Relaxed structures from a DFT study of an adlayer of atomic C on Si-terminated MnP-type RhSi(011) (axes b < a < c)

They can include metastable forms and reference structures, such as a clean host or a free molecule. Learned potentials proposed many of the starting structures, and made any amorphous part.

A slab (16 C, 48 Rh and 48 Si atoms), relaxed in rev-vdW-DF2 with the first 48 atoms held:
112
Lattice="13.2151 0 0 -5.5688 11.9845 0 0 0 22.5" pbc="T T F"
Si 12.645 1.027 6
Si 5.431 1.414 6
Si 7.949 4.023 6
Si 0.735 4.41 6
Si 3.253 7.019 6
Si 9.255 7.406 6
Si -1.443 10.016 6
Si 4.559 10.403 6
Rh 10.353 0.718 6.726
Rh 1.421 2.201 6.726
Rh 5.657 3.714 6.726
Rh 9.94 5.197 6.726
Rh 0.961 6.71 6.726
Rh 5.244 8.194 6.726
Rh -3.735 9.707 6.726
Rh 0.548 11.19 6.726
Rh 3.475 0.243 6.992
Rh 7.711 1.756 6.992
Rh -1.221 3.239 6.992
Rh 3.015 4.752 6.992
Rh 7.298 6.235 6.992
Rh -1.681 7.748 6.992
Rh 2.602 9.231 6.992
Rh 6.838 10.744 6.992
Si 3.701 2.543 7.718
Si 9.702 2.93 7.718
Si -0.995 5.539 7.718
Si 5.006 5.926 7.718
Si 7.524 8.535 7.718
Si 0.31 8.922 7.718
Si 2.828 11.531 7.718
Si -4.386 11.918 7.718
Si 0.161 2.173 8.795
Si 6.162 2.559 8.795
Si 8.68 5.169 8.795
Si 1.466 5.556 8.795
Si 3.984 8.165 8.795
Si -3.23 8.552 8.795
Si -0.712 11.161 8.795
Si 5.289 11.548 8.795
Rh 6.848 0.35 9.521
Rh 11.084 1.863 9.521
Rh 2.152 3.346 9.521
Rh 6.388 4.859 9.521
Rh -2.544 6.343 9.521
Rh 1.692 7.856 9.521
Rh 5.975 9.339 9.521
Rh -3.004 10.852 9.521
Rh -0.928 8.912 9.717
Rh 4.179 1.405 9.764
Rh 8.474 2.911 9.778
Rh -0.494 4.404 9.778
Rh 3.795 5.954 9.79
Rh 8.091 7.421 9.819
Rh 3.306 10.384 9.756
Rh 7.592 11.922 9.776
Si 9.191 0.656 10.591
Si 4.404 3.713 10.646
Si -0.224 6.693 10.588
Si 5.877 7.042 10.648
Si 8.291 9.717 10.647
Si 1.009 10.095 10.599
Si 1.893 1.106 10.68
Si 10.411 4.115 10.653
Si 5.566 0.63 11.536
Si 11.671 0.769 11.511
Si 6.981 3.708 11.475
Si 4.624 9.44 11.495
Si -2.215 9.983 11.507
Si 0.905 3.541 11.556
Si -3.254 7.122 11.599
Si 2.554 7.132 11.671
Rh 7.873 1.529 12.292
Rh 3.402 4.926 12.443
Rh -1.063 8.047 12.411
Rh 7.108 10.774 12.443
Rh -1.397 3.598 12.474
Rh 2.273 9.589 12.489
Rh 3.282 0.841 12.578
Rh 4.799 7.369 12.678
Rh 0.57 1.449 12.845
C 1.179 7.769 12.825
Rh -3.99 9.078 12.79
Rh 4.442 11.546 12.835
Rh 5.348 2.742 12.944
Rh 8.998 4.072 12.95
Rh 0.468 5.8 12.914
Rh 7.655 6.652 12.873
Rh -0.462 10.764 13.047
C 9.561 6.04 13.069
C 11.753 1.592 13.197
C 1.601 4.129 13.209
C 7.014 4.494 13.188
C 5.433 9.667 13.166
C -2.55 10.778 13.209
C 6.063 0.839 13.394
Si 5.495 5.281 13.941
Si -2.046 5.596 13.919
Si 10.206 2.132 14.04
C 8.923 0.803 14.099
Si 2.711 2.932 14.081
Si 6.744 8.718 14.075
Si -4.034 11.457 14.09
C 4.22 3.963 14.233
C -0.806 6.922 14.215
C 1.179 10.112 14.246
Si 1.814 11.837 14.22
C 2.066 1.224 14.309
C 10.634 3.884 14.304
C 6.19 6.976 14.314
Si 0.415 8.401 14.328
C 7.984 10.062 14.253

A slab (17 C, 48 Rh and 48 Si atoms), relaxed in rev-vdW-DF2 with the first 48 atoms held:
113
Lattice="13.2151 0 0 -5.5688 11.9845 0 0 0 22.5" pbc="T T F"
Si 12.645 1.027 6
Si 5.431 1.414 6
Si 7.949 4.023 6
Si 0.735 4.41 6
Si 3.253 7.019 6
Si 9.255 7.406 6
Si -1.443 10.016 6
Si 4.559 10.403 6
Rh 10.353 0.718 6.726
Rh 1.421 2.201 6.726
Rh 5.657 3.714 6.726
Rh 9.94 5.197 6.726
Rh 0.961 6.71 6.726
Rh 5.244 8.194 6.726
Rh -3.735 9.707 6.726
Rh 0.548 11.19 6.726
Rh 3.475 0.243 6.992
Rh 7.711 1.756 6.992
Rh -1.221 3.239 6.992
Rh 3.015 4.752 6.992
Rh 7.298 6.235 6.992
Rh -1.681 7.748 6.992
Rh 2.602 9.231 6.992
Rh 6.838 10.744 6.992
Si 3.701 2.543 7.718
Si 9.702 2.93 7.718
Si -0.995 5.539 7.718
Si 5.006 5.926 7.718
Si 7.524 8.535 7.718
Si 0.31 8.922 7.718
Si 2.828 11.531 7.718
Si -4.386 11.918 7.718
Si 0.161 2.173 8.795
Si 6.162 2.559 8.795
Si 8.68 5.169 8.795
Si 1.466 5.556 8.795
Si 3.984 8.165 8.795
Si -3.23 8.552 8.795
Si -0.712 11.161 8.795
Si 5.289 11.548 8.795
Rh 6.848 0.35 9.521
Rh 11.084 1.863 9.521
Rh 2.152 3.346 9.521
Rh 6.388 4.859 9.521
Rh -2.544 6.343 9.521
Rh 1.692 7.856 9.521
Rh 5.975 9.339 9.521
Rh -3.004 10.852 9.521
Rh 8.465 2.906 9.742
Rh 3.752 5.871 9.736
Rh 4.222 1.416 9.758
Rh -0.5 4.404 9.771
Rh 8.013 7.412 9.753
Rh -0.94 8.927 9.792
Rh 3.358 10.424 9.793
Rh 7.595 11.925 9.772
Si -0.211 6.703 10.485
Si 9.161 0.716 10.607
Si 4.47 3.671 10.624
Si 10.444 4.051 10.65
Si 5.681 7.097 10.613
Si 8.241 9.719 10.637
Si 1.011 10.147 10.614
Si 1.953 1.096 10.665
Si 7.171 3.925 11.514
Si 9.342 6.512 11.501
Si 4.783 9.434 11.527
Si 5.772 0.708 11.55
Si 11.77 0.941 11.602
Si 0.968 3.672 11.559
Si 2.522 6.848 11.553
Si -2.388 9.789 11.587
Rh -1.538 7.499 12.286
Rh 2.449 9.339 12.304
Rh 7.071 6.462 12.369
Rh 3.568 0.851 12.497
Rh 8.451 1.965 12.499
Rh 3.673 4.797 12.503
Rh 7.383 10.959 12.496
Rh -1.264 4.386 12.552
Rh 4.425 11.614 12.71
Rh 0.86 1.54 12.833
Rh 8.97 8.634 12.813
C 12.146 2.246 12.891
Rh 9.102 4.643 12.908
Rh 4.504 7.516 12.915
Rh 5.684 2.784 13.002
Rh -0.099 10.568 12.978
Rh 1.148 5.629 13.089
C 5.627 9.99 13.134
C -2.139 10.892 13.099
C 6.654 0.996 13.174
C 1.909 3.744 13.166
C -0.348 8.659 13.244
C 7.111 4.504 13.369
C 9.871 6.924 13.389
C 2.483 7.414 13.431
C -0.649 6.056 13.633
Si 10.575 2.298 13.886
Si 6.772 8.836 14.025
Si -3.728 11.265 13.992
Si 3.103 2.724 14.094
C 1.687 10.248 14.062
Si 2.321 11.957 14.057
C 9.402 0.956 14.225
C 2.282 1.07 14.246
C 10.561 4.081 14.219
Si 5.706 5.303 14.239
C 6.085 7.095 14.19
C 4.469 3.939 14.288
Si 1.221 8.469 14.287
C 8.2 9.98 14.261
Si -2.271 5.848 14.502

A slab (17 C, 48 Rh and 48 Si atoms), relaxed in rev-vdW-DF2 with the first 48 atoms held:
113
Lattice="13.2151 0 0 -5.5688 11.9845 0 0 0 22.5" pbc="T T F"
Si 12.645 1.027 6
Si 5.431 1.414 6
Si 7.949 4.023 6
Si 0.735 4.41 6
Si 3.253 7.019 6
Si 9.255 7.406 6
Si -1.443 10.016 6
Si 4.559 10.403 6
Rh 10.353 0.718 6.726
Rh 1.421 2.201 6.726
Rh 5.657 3.714 6.726
Rh 9.94 5.197 6.726
Rh 0.961 6.71 6.726
Rh 5.244 8.194 6.726
Rh -3.735 9.707 6.726
Rh 0.548 11.19 6.726
Rh 3.475 0.243 6.992
Rh 7.711 1.756 6.992
Rh -1.221 3.239 6.992
Rh 3.015 4.752 6.992
Rh 7.298 6.235 6.992
Rh -1.681 7.748 6.992
Rh 2.602 9.231 6.992
Rh 6.838 10.744 6.992
Si 3.701 2.543 7.718
Si 9.702 2.93 7.718
Si -0.995 5.539 7.718
Si 5.006 5.926 7.718
Si 7.524 8.535 7.718
Si 0.31 8.922 7.718
Si 2.828 11.531 7.718
Si -4.386 11.918 7.718
Si 0.161 2.173 8.795
Si 6.162 2.559 8.795
Si 8.68 5.169 8.795
Si 1.466 5.556 8.795
Si 3.984 8.165 8.795
Si -3.23 8.552 8.795
Si -0.712 11.161 8.795
Si 5.289 11.548 8.795
Rh 6.848 0.35 9.521
Rh 11.084 1.863 9.521
Rh 2.152 3.346 9.521
Rh 6.388 4.859 9.521
Rh -2.544 6.343 9.521
Rh 1.692 7.856 9.521
Rh 5.975 9.339 9.521
Rh -3.004 10.852 9.521
Rh 4.207 1.383 9.713
Rh 8.452 2.896 9.743
Rh 3.76 5.914 9.719
Rh -0.449 4.444 9.826
Rh 8.037 7.394 9.755
Rh -0.935 8.956 9.779
Rh 3.335 10.399 9.76
Rh 7.592 11.908 9.762
Si 9.134 0.69 10.64
Si 1.935 1.05 10.598
Si 4.425 3.661 10.562
Si 10.419 4.103 10.64
Si -0.329 6.78 10.619
Si 5.684 7.143 10.636
Si 8.335 9.643 10.592
Si 1.043 10.119 10.675
Si 11.761 0.887 11.508
Si 9.48 6.487 11.529
Si 5.695 0.749 11.568
Si 0.915 3.386 11.61
Si 7.258 3.95 11.57
Si 2.439 6.953 11.564
Si 4.893 9.8 11.552
Si -2.361 9.976 11.641
Rh 4.519 5.277 12.331
Rh 7.163 10.673 12.33
Rh 3.452 1.335 12.405
Rh -1.377 3.423 12.399
Rh 7.16 6.448 12.358
Rh 8.312 1.858 12.497
C 2.571 5.305 12.469
Rh -1.137 8.072 12.536
Rh 2.619 9.99 12.51
Rh 0.267 5.738 12.664
Rh 0.638 1.272 12.766
Rh 9.14 8.65 12.815
Rh 9.256 4.56 12.928
Rh -0.106 10.66 12.86
Rh 5.766 2.845 13.029
C 1.849 4.294 13.018
Rh 4.596 7.895 12.967
C -2.042 11.268 12.968
Rh 4.718 11.8 13.013
C -2.86 7.065 13.149
C 2.553 8.036 13.081
C 6.519 0.966 13.253
C 11.848 1.461 13.353
C 7.327 4.552 13.503
C 5.5 9.927 13.46
Si -3.587 11.599 13.94
Si 2.974 3.125 13.989
Si -1.729 5.832 13.989
Si 0.953 8.355 13.993
C 8.404 10.144 14.027
C 4.564 4.112 14.129
C 6.259 7.253 14.118
C 2.215 1.451 14.183
C 10.824 4.079 14.192
C -0.296 7.016 14.23
C 1.334 10.167 14.245
Si 2.105 11.854 14.155
C 9.115 1.009 14.297
Si 10.459 2.279 14.255
Si 6.91 9.032 14.254
Si 5.928 5.409 14.374

A slab (48 Rh and 48 Si atoms), relaxed in rev-vdW-DF2 with the first 48 atoms held:
96
Lattice="13.2151 0 0 -5.5688 11.9845 0 0 0 22.5" pbc="T T F"
Si 12.645 1.027 6
Si 5.431 1.414 6
Si 7.949 4.023 6
Si 0.735 4.41 6
Si 3.253 7.019 6
Si 9.255 7.406 6
Si -1.443 10.016 6
Si 4.559 10.403 6
Rh 10.353 0.718 6.726
Rh 1.421 2.201 6.726
Rh 5.657 3.714 6.726
Rh 9.94 5.197 6.726
Rh 0.961 6.71 6.726
Rh 5.244 8.194 6.726
Rh -3.735 9.707 6.726
Rh 0.548 11.19 6.726
Rh 3.475 0.243 6.992
Rh 7.711 1.756 6.992
Rh -1.221 3.239 6.992
Rh 3.015 4.752 6.992
Rh 7.298 6.235 6.992
Rh -1.681 7.748 6.992
Rh 2.602 9.231 6.992
Rh 6.838 10.744 6.992
Si 3.701 2.543 7.718
Si 9.702 2.93 7.718
Si -0.995 5.539 7.718
Si 5.006 5.926 7.718
Si 7.524 8.535 7.718
Si 0.31 8.922 7.718
Si 2.828 11.531 7.718
Si -4.386 11.918 7.718
Si 0.161 2.173 8.795
Si 6.162 2.559 8.795
Si 8.68 5.169 8.795
Si 1.466 5.556 8.795
Si 3.984 8.165 8.795
Si -3.23 8.552 8.795
Si -0.712 11.161 8.795
Si 5.289 11.548 8.795
Rh 6.848 0.35 9.521
Rh 11.084 1.863 9.521
Rh 2.152 3.346 9.521
Rh 6.388 4.859 9.521
Rh -2.544 6.343 9.521
Rh 1.692 7.856 9.521
Rh 5.975 9.339 9.521
Rh -3.004 10.852 9.521
Rh 4.223 1.395 9.731
Rh 8.442 2.92 9.731
Rh -0.473 4.392 9.731
Rh 3.746 5.916 9.731
Rh 8.046 7.388 9.731
Rh -0.95 8.912 9.731
Rh 3.35 10.384 9.731
Rh 7.569 11.908 9.731
Si 9.126 0.709 10.484
Si 1.93 1.084 10.484
Si 4.43 3.705 10.484
Si 10.449 4.081 10.484
Si -0.266 6.701 10.484
Si 5.753 7.077 10.484
Si 8.253 9.697 10.484
Si 1.057 10.073 10.484
Si 5.623 0.475 11.664
Si 11.713 0.805 11.664
Si 0.927 3.472 11.664
Si 7.017 3.801 11.664
Si 9.446 6.467 11.664
Si 2.321 6.797 11.664
Si 4.75 9.464 11.664
Si -2.374 9.793 11.664
Rh 3.322 0.179 12.266
Rh 7.718 1.59 12.266
Rh -1.374 3.175 12.266
Rh 3.022 4.586 12.266
Rh 7.145 6.171 12.266
Rh -1.674 7.582 12.266
Rh 2.449 9.168 12.266
Rh 6.845 10.579 12.266
Rh 0.724 1.179 12.506
Rh 5.024 2.651 12.506
Rh 9.243 4.175 12.506
Rh 0.328 5.647 12.506
Rh 4.547 7.171 12.506
Rh 8.847 8.643 12.506
Rh -0.149 10.167 12.506
Rh 4.151 11.639 12.506
Si 9.945 1.961 13.045
Si 2.721 2.355 13.044
Si 5.249 4.958 13.044
Si -1.976 5.351 13.045
Si 0.553 7.954 13.045
Si 6.544 8.347 13.045
Si -4.143 10.95 13.044
Si 1.848 11.343 13.045
